Relaxed structures: Ia-3d Y3Al5O12(110) on F-43m InP(110)

1 cell of Y3Al5O12(110) on 4 of InP(110), with [1-1-1] along [1-1-1]; the film is strained by −1.7% and −1.7% in the plane and +1.2% along its normal. The learned potential PET-MAD placed the film on the substrate, for up to three pairs of terminations. DFT then relaxed up to 6 Å on each side of the interface, with the rest of the substrate held and the rest of the film rigid, and the same atoms of each slab alone.

The interface (50 Al, 44 In, 120 O, 44 P and 30 Y atoms), relaxed in r2SCAN+rVV10:
288
Lattice="8.3241 5.886 0 -8.3241 5.886 0 0 0 57.6" pbc="T T F"
P -2.083 4.235 6.744
P 2.079 4.235 6.744
P -2.083 10.121 6.744
P 2.079 10.121 6.744
In -4.165 5.468 7.405
In -0.003 5.468 7.405
In 4.159 5.468 7.405
In -0.003 11.354 7.405
In -2.079 2.93 8.964
In 2.084 2.93 8.964
In -2.079 8.816 8.964
In 2.084 8.816 8.964
P 0.002 1.466 9.064
P -4.16 7.352 9.064
P 0.002 7.352 9.064
P 4.164 7.352 9.064
P -2.08 4.383 11.098
P 2.082 4.383 11.098
P -2.08 10.269 11.098
P 2.082 10.269 11.098
In -4.16 5.865 11.158
In 0.002 5.865 11.158
In 4.164 5.865 11.158
In 0.002 11.752 11.158
P 0 1.472 13.204
In -2.081 2.943 13.204
In 2.081 2.943 13.204
P -4.162 7.357 13.204
P 0 7.358 13.204
P 4.162 7.357 13.204
In -2.081 8.829 13.204
In 2.081 8.829 13.204
In 0 0 15.285
P -6.243 4.414 15.285
P -2.081 4.415 15.285
P 2.081 4.415 15.285
P 6.243 4.414 15.285
In -4.162 5.886 15.285
In 0 5.886 15.285
In 4.162 5.886 15.285
P 0 1.472 17.366
In -2.081 2.943 17.366
In 2.081 2.943 17.366
P -4.162 7.357 17.366
P 0 7.358 17.366
P 4.162 7.357 17.366
In -2.081 8.829 17.366
In 2.081 8.829 17.366
In 0 0 19.447
P -6.243 4.414 19.447
P -2.081 4.415 19.447
P 2.081 4.415 19.447
P 6.243 4.414 19.447
In -4.162 5.886 19.447
In 0 5.886 19.447
In 4.162 5.886 19.447
P 0 1.472 21.528
In -2.081 2.943 21.528
In 2.081 2.943 21.528
P -4.162 7.357 21.528
P 0 7.358 21.528
P 4.162 7.357 21.528
In -2.081 8.829 21.528
In 2.081 8.829 21.528
In -0.021 0.03 23.601
P 2.141 4.406 23.643
P -6.266 4.451 23.554
P -2.1 4.481 23.575
In 0.048 5.854 23.578
In 4.21 5.898 23.617
P -2.067 10.274 23.596
In -4.205 5.932 23.699
In -2.158 8.598 25.528
P -0.016 1.658 25.579
P 0.076 7.384 25.629
In 2.147 8.912 25.644
In 2.187 2.905 25.723
In -2.107 3.136 25.721
P 4.204 7.451 25.671
P -4.191 7.207 25.965
In 0.018 11.583 27.268
P -2.116 10.224 27.389
In 0.042 5.682 27.453
P -6.126 4.475 27.637
In 4.139 5.78 27.558
P 2.117 4.366 27.886
P -2.132 4.564 27.87
In -4.199 6.082 28.536
O -1.119 0.859 28.985
Al 6.499 5.101 29.53
Y -2.581 2.393 29.561
O 4.644 6.418 29.589
O -5.962 6.152 29.97
O 2.045 7.451 30.07
O -0.097 10.534 30.092
Al 2.142 3.843 30.239
Y 1.987 9.744 30.38
O 0.48 3.319 30.465
O -3.394 6.421 30.505
Y 0.428 1.015 30.603
O 3.245 2.663 30.829
O 5.85 4.238 30.867
O -0.554 7.975 31.046
Al 3.501 6.801 31.081
O 4.082 8.654 31.075
Al 0.838 6.934 31.179
O 2.675 5.157 31.286
O -1.502 2.198 31.444
Al -4.965 6.809 31.43
Al -0.85 9.734 31.645
Al -0.674 3.844 31.756
O -0.053 5.55 31.784
O -5.216 5.036 32.177
Y -1.978 6.811 32.233
O 7.682 5.708 32.331
O 1.683 1.316 32.445
Y 4.328 3.867 32.392
O -2.3 4.458 32.427
O 0.842 9.526 32.415
Al -3.971 3.859 32.458
O 4.723 6.365 32.49
Al 6.422 6.841 32.63
O 2.094 7.186 32.688
O -4.033 7.423 32.992
O -1.83 9.104 33.095
O -0.011 3.494 33.379
Al 1.311 2.406 33.74
Y -7.03 5.384 33.696
Al 1.173 8.353 33.658
Y 1.203 5.369 33.785
O 2.541 3.576 34.088
O -4.056 3.245 34.151
O 0.002 7.209 34.185
O -1.825 1.554 34.284
Y -1.929 3.937 34.73
O 4.809 4.541 34.743
O -2.309 6.209 34.712
Al -3.923 6.868 34.667
Al -1.895 9.765 34.704
Y 4.414 6.811 34.757
O 0.859 1.325 35.026
O 1.689 9.376 34.974
O -5.138 5.649 35.096
O -0.662 10.969 35.109
O -0.144 5.092 35.629
O 2.634 5.655 35.627
Al -0.837 0.958 35.794
Al -4.998 3.901 35.794
Al 3.325 3.902 35.794
Al -0.836 6.845 35.795
O -4.306 8.034 35.96
O -1.529 8.598 35.961
O -1.021 2.706 36.496
O 3.511 8.04 36.497
O -3.322 4.279 36.628
O 5.811 6.466 36.628
O 1.832 3.294 36.814
O 0.658 7.453 36.815
Al 0.196 3.909 36.879
Y -6.034 6.847 36.868
Al 2.293 6.837 36.878
Y 0.198 9.786 36.868
O 0.14 0.365 37.336
O -5.974 4.495 37.336
O 4.129 4.261 37.495
O -1.64 6.484 37.496
Y -2.916 2.43 37.938
Al -2.916 5.369 37.939
Al 5.403 5.377 37.939
Y -2.916 8.316 37.938
O -4.191 6.485 38.383
O -1.645 10.149 38.382
O 0.141 4.498 38.541
O 2.347 6.247 38.541
Al 0.198 0.951 38.999
Y 2.292 3.9 39.008
Y 0.198 6.847 39.008
Al 2.291 9.796 38.999
O 1.835 1.565 39.062
O 0.653 9.183 39.062
O -2.511 4.276 39.249
O 5 6.471 39.249
O -1.022 2.152 39.381
O 3.511 8.595 39.38
O -1.533 8.035 39.915
O -4.303 8.6 39.916
Al -0.836 3.902 40.083
Al -4.999 6.845 40.082
Al 3.326 6.846 40.083
Al -0.836 9.789 40.083
O -5.696 5.092 40.25
O -0.14 11.542 40.25
O 3.138 5.095 40.785
O -0.65 5.652 40.786
O 0.839 3.528 40.917
O 1.649 7.219 40.916
O 5.997 4.509 41.102
O -3.509 6.24 41.103
Y -3.964 3.905 41.157
Al 4.36 3.895 41.167
Y 6.453 6.843 41.158
Al -1.871 6.853 41.166
O -1.814 3.305 41.625
O 4.304 7.442 41.625
O -5.806 7.205 41.784
O -0.029 9.427 41.783
Al 1.244 2.434 42.227
Y -7.081 5.372 42.227
Y 1.245 5.373 42.228
Al 1.246 8.311 42.227
O -0.031 1.319 42.671
O 2.521 9.427 42.669
O 4.303 3.309 42.83
O -1.812 7.438 42.83
Al -1.87 3.894 43.288
Y -3.964 6.843 43.297
Al 4.358 6.852 43.287
Y -1.871 9.79 43.297
O -3.505 4.509 43.351
O 5.994 6.237 43.352
O 1.651 3.524 43.538
O 0.84 7.222 43.538
O -0.652 5.098 43.669
O 3.141 5.648 43.669
O -5.69 5.655 44.205
O -0.144 10.978 44.206
Al -0.836 0.959 44.372
Al -4.999 3.902 44.371
Al 3.326 3.901 44.372
Al -0.837 6.844 44.371
O -1.529 2.712 44.538
O 4.018 8.034 44.538
O -4.813 8.04 45.074
O -1.021 8.592 45.073
O 5.002 4.279 45.206
O -2.513 6.466 45.205
Y 0.219 3.951 45.401
O 1.836 9.157 45.419
O 0.677 1.633 45.46
Al -6.014 6.827 45.491
Y 2.299 6.859 45.489
Al 0.197 9.782 45.453
O 0.162 6.26 45.929
O -4.162 4.237 46.04
O 2.29 4.439 46.018
O 6.705 6.469 46.028
Y -2.881 2.429 46.432
Al 5.45 5.349 46.507
Al -2.912 5.359 46.468
Y -2.949 8.319 46.571
O -1.575 4.272 46.871
O 4.208 6.526 46.875
O -5.954 6.157 47.115
O 0.09 10.4 47.08
Y 0.151 0.844 47.549
Al 0.216 6.833 47.642
Al 2.359 3.964 47.743
O 1.892 7.401 47.711
Y 2.194 9.724 47.672
O 5.783 4.267 47.812
O -3.322 6.326 47.856
O -1.052 8.02 47.925
O 3.493 2.652 47.985
O 0.761 3.305 48.326
O -1.536 2.209 48.36
O 4.047 8.624 48.438
Al -0.945 4.019 48.571
Al 3.601 6.794 48.59
Al -4.964 6.804 48.716
Al -0.965 9.732 48.743
O 2.971 5.168 48.8
O -0.275 5.669 48.822
O 7.506 5.64 49.348
O -6.692 6.972 49.39
O 0.791 9.543 49.425
Al -3.792 3.978 49.523
O -5.178 4.98 49.586
Y -1.971 6.927 49.743
Al 6.559 7.082 49.829
O -2.202 4.408 49.86
O 4.873 6.63 49.92
Y 4.251 3.738 50.029
O -3.995 7.363 50.14
Al 1.062 2.591 50.164
O -1.858 9.07 50.214
Y -7.335 5.343 50.562
O -0.429 1.875 50.834
O 2.308 3.426 50.928

The strained slab of Ia-3d Y3Al5O12(110) alone (50 Al, 120 O and 30 Y atoms), relaxed in r2SCAN+rVV10:
200
Lattice="8.3241 5.886 0 -8.3241 5.886 0 0 0 35.84" pbc="T T F"
O 6.816 6.772 6.938
Al 5.787 5.561 7.635
Y -2.755 2.532 7.668
O 4.407 6.612 7.784
O -6.002 6.09 7.964
O 0.041 10.455 7.999
Y 0.342 0.867 8.327
O 0.495 3.407 8.269
O 1.962 7.527 8.287
Y 2.041 9.87 8.513
Al 2.132 3.737 8.637
O 5.771 4.254 8.673
Al 0.425 7.028 8.748
O 3.391 2.624 8.775
O -0.957 7.983 8.803
O -3.473 5.792 9.106
O 4.079 8.793 9.169
O -1.45 2.257 9.339
Al -5.026 6.736 9.398
Al 3.385 6.909 9.372
Al -0.895 9.752 9.422
O 2.671 5.129 9.498
O -0.034 5.629 9.629
Al -0.606 3.88 9.718
O 7.662 5.706 10.172
O 1.6 1.407 10.291
O -5.454 5.034 10.321
O 0.755 9.365 10.317
Al -3.871 4.252 10.353
O 4.851 6.369 10.441
Y -1.986 6.805 10.411
Y 4.401 3.876 10.473
O -2.102 4.418 10.568
Al 6.506 6.92 10.591
O -4.076 7.484 11.023
O -1.825 9.197 11.014
O 2.519 7.246 11.073
O 0.14 3.565 11.277
Y -7.144 5.413 11.644
Al 1.279 8.366 11.644
Al 1.386 2.431 11.681
Y 1.294 5.438 11.742
O -3.997 3.45 12.121
O 2.602 3.608 12.067
O 0.026 7.241 12.084
O -1.771 1.63 12.232
Y 4.386 6.95 12.642
Y -1.896 3.973 12.73
O 4.839 4.611 12.704
O -2.305 6.296 12.709
Al -3.941 6.913 12.682
Al -1.87 9.828 12.662
O 1.673 9.463 12.943
O 0.884 1.377 12.966
O -5.163 5.726 13.092
O -0.66 11.042 13.067
O -0.112 5.164 13.596
O 2.666 5.727 13.595
Al -0.804 1.03 13.761
Al -4.966 3.973 13.762
Al 3.357 3.974 13.761
Al -0.804 6.917 13.762
O -4.274 8.106 13.928
O -1.497 8.669 13.928
O -0.989 2.778 14.463
O 3.543 8.112 14.464
O -3.29 4.351 14.596
O 5.843 6.538 14.595
O 1.864 3.366 14.781
Al 0.228 3.981 14.846
Y -6.002 6.919 14.836
Al 2.325 6.909 14.846
O 0.69 7.525 14.782
Y 0.23 9.858 14.836
O 0.172 0.437 15.303
O -5.942 4.567 15.303
O 4.161 4.333 15.462
O -1.608 6.556 15.464
Y -2.884 2.502 15.905
Al -2.884 5.441 15.906
Al 5.435 5.449 15.906
Y -2.884 8.388 15.905
O -1.613 10.221 16.349
O -4.159 6.556 16.35
O 0.173 4.57 16.509
O 2.38 6.319 16.508
Al 0.23 1.023 16.967
O 1.867 1.637 17.03
Y 2.324 3.971 16.975
Y 0.23 6.919 16.975
O 0.685 9.255 17.03
Al 2.323 9.867 16.966
O -2.479 4.348 17.216
O 5.032 6.543 17.216
O -0.99 2.224 17.348
O 3.544 8.667 17.348
O -1.501 8.107 17.882
O -4.271 8.671 17.884
Al -4.967 6.917 18.05
Al -0.804 9.861 18.05
Al -0.804 3.974 18.05
Al 3.358 6.918 18.051
O -5.664 5.163 18.218
O -0.108 11.614 18.218
O 3.171 5.167 18.753
O -0.618 5.724 18.753
O 0.871 3.6 18.885
O 1.682 7.291 18.884
Y -3.932 3.977 19.125
Al 4.392 3.967 19.134
O 6.029 4.581 19.07
O -3.476 6.312 19.07
Al -1.839 6.925 19.134
Y 6.485 6.915 19.125
O -1.782 3.377 19.592
O 4.336 7.514 19.592
O -5.773 7.277 19.752
O 0.003 9.498 19.75
Al 1.276 2.506 20.194
Y -7.048 5.444 20.195
Y 1.277 5.444 20.195
Al 1.278 8.383 20.194
O 0.001 1.391 20.639
O 2.553 9.499 20.637
O 4.335 3.381 20.797
O -1.78 7.51 20.797
Al -1.838 3.966 21.255
O -3.473 4.581 21.318
O 6.026 6.309 21.319
Y -3.932 6.915 21.264
Al 4.391 6.924 21.255
Y -1.839 9.862 21.264
O 1.683 3.596 21.506
O 0.872 7.294 21.505
O -0.62 5.17 21.636
O 3.173 5.72 21.637
O -5.658 5.727 22.172
O -0.112 11.05 22.174
Al -0.804 1.031 22.34
Al -4.967 3.974 22.339
Al 3.358 3.973 22.339
Al -0.804 6.916 22.339
O -1.497 2.783 22.506
O 4.05 8.106 22.505
O -4.78 8.112 23.041
O -0.989 8.664 23.041
O 5.034 4.351 23.173
O -2.481 6.538 23.173
O 0.709 1.705 23.427
Y 0.251 4.022 23.368
O 1.869 9.229 23.386
Al 0.23 9.854 23.42
Al -5.981 6.899 23.458
Y 2.331 6.93 23.456
O 0.194 6.332 23.896
O -4.13 4.308 24.007
O 2.322 4.511 23.985
O 6.737 6.541 23.995
Y -2.849 2.501 24.399
Al -2.88 5.431 24.436
Al 5.482 5.421 24.475
Y -2.917 8.39 24.538
O -1.543 4.344 24.838
O 4.24 6.598 24.843
O 0.122 10.471 25.048
O -5.922 6.229 25.083
Y 0.183 0.916 25.516
Al 0.248 6.905 25.609
Y 2.226 9.796 25.639
Al 2.391 4.036 25.711
O 1.925 7.473 25.679
O 5.816 4.339 25.78
O -3.29 6.397 25.823
O -1.02 8.091 25.893
O 3.525 2.724 25.953
O -1.503 2.281 26.327
O 0.793 3.377 26.293
O 4.079 8.696 26.406
Al -0.913 4.091 26.538
Al 3.633 6.866 26.557
Al -4.931 6.876 26.683
Al -0.933 9.804 26.71
O 3.004 5.24 26.767
O -0.242 5.741 26.789
O 7.538 5.712 27.315
O -6.66 7.044 27.357
O 0.823 9.615 27.392
Al -3.76 4.05 27.49
O -5.145 5.051 27.553
Y -1.939 6.999 27.711
Al -1.733 1.268 27.797
O -2.17 4.48 27.827
O 4.905 6.702 27.887
Y 4.283 3.81 27.996
Al 1.094 2.663 28.131
O -3.963 7.435 28.108
O -1.826 9.141 28.182
Y -7.303 5.415 28.53
O -0.397 1.947 28.802
O 2.341 3.498 28.896
